Relaxed point defects in Mg2NiPt9 (P4/mmm)

Each is one defect in a periodic cell, named by the atoms that it adds and removes. Nearby atoms may have rearranged, and its site needn't be the most stable one. Unless it was free, the lattice is the bulk crystal's, which may come from another functional.

One Mg vacancy (Mg15Ni8Pt72, net moment 0.1 μB), relaxed in r2SCAN:
95
Lattice="3.9029 0 -11.7066 -3.9029 7.8058 -11.7066 3.9029 7.8058 11.7066" pbc="T T T"
Ni -0.002 7.806 -23.402
Pt 0.002 5.888 -17.592
Pt -1.92 7.806 -17.593
Pt 1.922 7.806 -17.588
Pt 0.002 9.724 -17.592
Pt 1.947 5.867 -15.589
Mg 0.002 7.806 -15.581
Pt 1.947 9.745 -15.589
Pt 1.954 3.904 -13.622
Pt -0.003 5.857 -13.597
Pt -1.956 7.806 -13.583
Pt 1.947 7.806 -13.569
Pt -0.003 9.755 -13.597
Pt 1.954 11.708 -13.622
Pt 1.959 1.95 -11.699
Ni 0.001 3.902 -11.702
Ni 3.904 3.885 -11.697
Pt 1.945 5.816 -11.702
Ni -0.021 7.806 -11.693
Pt 1.945 9.795 -11.702
Ni 0.001 11.71 -11.702
Ni 3.904 11.726 -11.697
Pt 1.959 13.662 -11.699
Pt 3.901 1.926 -9.773
Pt 1.953 3.895 -9.786
Pt -0.011 5.859 -9.808
Pt 3.903 5.853 -9.819
Pt -1.985 7.806 -9.802
Pt 1.949 7.806 -9.841
Pt -0.011 9.753 -9.808
Pt 3.903 9.759 -9.819
Pt 1.953 11.717 -9.786
Pt 3.901 13.686 -9.773
Pt 1.991 1.91 -7.826
Mg 0 3.905 -7.825
Mg 3.903 3.906 -7.822
Pt -1.985 5.899 -7.825
Pt 1.95 5.862 -7.831
Mg 0.004 7.806 -7.827
Mg 3.901 7.806 -7.832
Pt -1.985 9.712 -7.825
Pt 1.95 9.75 -7.831
Mg 0 11.706 -7.825
Mg 3.903 11.705 -7.822
Pt 1.991 13.702 -7.826
Pt 0.007 1.947 -5.864
Pt -1.955 3.911 -5.863
Pt 1.954 3.896 -5.863
Pt -0.007 5.859 -5.86
Pt 3.901 5.854 -5.855
Pt 1.949 7.806 -5.852
Pt -0.007 9.753 -5.86
Pt 3.901 9.757 -5.855
Pt 1.954 11.716 -5.863
Pt 1.957 1.941 -3.889
Mg 0 3.905 -3.889
Mg 3.902 3.886 -3.9
Pt 1.947 5.858 -3.878
Pt 5.855 5.856 -3.884
Mg -0.015 7.806 -3.887
Mg 3.901 7.806 -3.88
Pt 1.947 9.754 -3.878
Pt 5.855 9.755 -3.884
Mg 0 11.707 -3.889
Mg 3.902 11.726 -3.9
Pt 1.957 13.671 -3.889
Pt 0.001 1.954 -1.904
Pt 1.955 3.899 -1.912
Pt 3.91 5.848 -1.9
Pt 0.001 5.852 -1.885
Pt 1.947 7.806 -1.874
Pt 5.861 7.806 -1.878
Pt 0.001 9.759 -1.885
Pt 3.91 9.763 -1.9
Pt 1.955 11.713 -1.912
Pt 0.001 13.658 -1.904
Pt 1.928 1.963 0.008
Pt 1.974 5.831 0.004
Ni 0.002 7.806 0.002
Ni 3.923 7.806 0.008
Pt 1.974 9.781 0.004
Pt 1.928 13.649 0.008
Pt 1.944 3.894 1.921
Pt 3.912 5.856 1.909
Pt 1.961 7.806 1.87
Pt 5.892 7.806 1.918
Pt 3.912 9.756 1.909
Pt 1.944 11.718 1.921
Pt 1.95 5.858 3.875
Mg 3.9 7.806 3.881
Pt 1.95 9.754 3.875
Pt 1.948 3.895 5.844
Pt 3.91 5.859 5.842
Pt 1.952 7.806 5.85
Mg 3.917 7.806 7.803
